Relaxed structures: R-3m PtCoO2(0001) on Pm-3m LiTl(111)

3 cells of PtCoO2(0001) on 1 of LiTl(111), with [1-100] along [10-1]; the film is strained by −0.5% and −0.5% in the plane and +0.4% along its normal. The learned potential PET-MAD placed the film on the substrate, for up to three pairs of terminations. DFT then relaxed up to 6 Å on each side of the interface, with the rest of the substrate held and the rest of the film rigid, and the same atoms of each slab alone.

The interface (6 Co, 6 Li, 12 O, 6 Pt and 6 Tl atoms), relaxed in r2SCAN+rVV10:
36
Lattice="4.8504 0 0 -2.4252 4.2006 0 0 0 35.84" pbc="T T F"
Tl -0.006 2.798 6.921
Li 2.422 1.396 7.901
Tl 2.42 4.197 8.673
Li -0.005 2.799 9.892
Tl 2.421 1.399 10.727
Li -0.002 0.003 11.768
Tl 0.022 2.824 13.132
Li 2.45 1.423 13.409
Tl -0.029 0.073 14.811
Tl 2.41 1.482 16.251
Li 0.044 0.089 17.847
Li 0.049 2.888 17.835
O 1.655 0.067 18.913
O -0.737 1.491 18.913
O 1.653 2.909 18.916
Co 3.278 0.096 19.949
Co 0.866 1.489 19.948
Co -1.572 2.881 19.949
O 0.049 0.089 20.908
O 2.474 1.489 20.915
O 0.05 2.889 20.909
Pt 0.051 0.09 22.908
Pt 2.476 1.49 22.91
Pt 0.051 2.89 22.908
O 0.052 0.089 24.899
O 2.478 1.489 24.899
O 0.052 2.889 24.899
Co 1.669 0.088 25.867
Co -0.756 1.489 25.867
Co 1.669 2.889 25.867
O 3.286 0.089 26.808
O 0.861 1.49 26.808
O -1.565 2.89 26.808
Pt 3.289 0.113 28.926
Pt 0.863 1.513 28.926
Pt -1.562 2.914 28.926

The strained slab of R-3m PtCoO2(0001) alone (6 Co, 12 O and 6 Pt atoms), relaxed in r2SCAN+rVV10:
24
Lattice="4.8504 0 0 -2.4252 4.2006 0 0 0 23.04" pbc="T T F"
O 1.681 0.092 6.552
O -0.744 1.492 6.552
O 1.681 2.892 6.552
Co 3.298 0.091 7.44
Co 0.872 1.492 7.44
Co -1.553 2.892 7.44
O 0.064 0.092 8.451
O 2.489 1.492 8.451
O 0.064 2.892 8.451
Pt 0.065 0.093 10.431
Pt 2.49 1.493 10.431
Pt 0.065 2.893 10.431
O 0.065 0.094 12.434
O 2.49 1.494 12.434
O 0.065 2.894 12.434
Co 1.681 0.093 13.402
Co -0.744 1.494 13.402
Co 1.681 2.894 13.402
O 3.298 0.094 14.343
O 0.873 1.494 14.343
O -1.553 2.894 14.343
Pt 3.301 0.118 16.46
Pt 0.876 1.518 16.46
Pt -1.55 2.918 16.46

The interface (6 Co, 6 Li, 12 O, 6 Pt and 6 Tl atoms), relaxed in r2SCAN+rVV10:
36
Lattice="4.8504 0 0 -2.4252 4.2006 0 0 0 35.84" pbc="T T F"
Tl -0.006 2.798 6.917
Li 2.422 1.396 7.897
Tl 2.42 4.197 8.67
Li -0.005 2.799 9.889
Tl 2.421 1.399 10.723
Li -0.002 0.003 11.764
Tl -0.041 2.868 12.902
Li 2.394 1.521 13.91
Tl -0.021 0.132 14.522
Tl 2.347 0.533 16.762
Li -0.093 1.921 16.99
Li 2.334 3.318 17.094
Pt 0.724 0.542 19.021
Pt 3.139 1.929 19.022
Pt 0.696 3.344 19.012
O 0.711 0.547 21.194
O 3.15 1.95 21.191
O 0.725 3.339 21.185
Co 2.338 0.545 22.143
Co -0.087 1.946 22.15
Co 2.336 3.346 22.148
O 3.952 0.546 23.127
O 1.531 1.944 23.127
O -0.895 3.349 23.127
Pt 3.957 0.549 25.127
Pt 1.532 1.95 25.127
Pt -0.894 3.35 25.127
O 3.961 0.555 27.096
O 1.536 1.955 27.096
O -0.89 3.355 27.096
Co 0.727 0.555 28.101
Co 3.152 1.955 28.101
Co 0.727 3.355 28.101
O 2.343 0.556 28.978
O -0.082 1.956 28.978
O 2.343 3.356 28.978

The strained slab of R-3m PtCoO2(0001) alone (6 Co, 12 O and 6 Pt atoms), relaxed in r2SCAN+rVV10:
24
Lattice="4.8504 0 0 -2.4252 4.2006 0 0 0 23.04" pbc="T T F"
Pt 0.728 0.565 6.616
Pt 3.154 1.966 6.616
Pt 0.728 3.366 6.615
O 0.727 0.561 8.658
O 3.152 1.961 8.658
O 0.727 3.361 8.658
Co 2.344 0.561 9.628
Co -0.081 1.961 9.628
Co 2.344 3.361 9.628
O 3.961 0.562 10.606
O 1.536 1.962 10.606
O -0.889 3.362 10.606
Pt 3.962 0.563 12.61
Pt 1.537 1.963 12.61
Pt -0.888 3.364 12.61
O 3.966 0.569 14.579
O 1.541 1.969 14.579
O -0.884 3.369 14.579
Co 0.732 0.569 15.584
Co 3.157 1.969 15.584
Co 0.732 3.369 15.584
O 2.349 0.569 16.461
O -0.076 1.97 16.461
O 2.349 3.37 16.461

The interface (6 Co, 6 Li, 12 O, 6 Pt and 6 Tl atoms), relaxed in r2SCAN+rVV10:
36
Lattice="4.8504 0 0 -2.4252 4.2006 0 0 0 35.84" pbc="T T F"
Li 2.413 4.195 6.652
Tl -0.008 2.795 7.55
Li 2.419 1.395 8.457
Tl 2.416 4.196 9.465
Li -0.008 2.797 10.503
Tl 2.419 1.396 11.436
Li -2.399 4.186 12.424
Tl 0.025 2.789 13.428
Li 2.433 1.399 14.299
Tl -0.003 0.019 15.46
Tl 2.437 1.428 17.052
Li 0.002 2.833 17.197
Pt 3.25 0.025 19.253
Pt 0.821 1.425 19.257
Pt -1.607 2.827 19.252
O 3.261 0.027 21.429
O 0.816 1.432 21.429
O -1.595 2.845 21.43
Co 0.019 0.034 22.39
Co 2.445 1.435 22.381
Co 0.018 2.835 22.388
O 1.64 0.038 23.367
O -0.794 1.436 23.366
O 1.637 2.831 23.366
Pt 1.638 0.038 25.367
Pt -0.787 1.438 25.367
Pt 1.638 2.839 25.367
O 1.642 0.044 27.336
O -0.783 1.444 27.336
O 1.642 2.844 27.336
Co 3.258 0.044 28.341
Co 0.833 1.444 28.341
Co -1.592 2.844 28.341
O 0.025 0.044 29.218
O 2.45 1.445 29.218
O 0.025 2.845 29.218
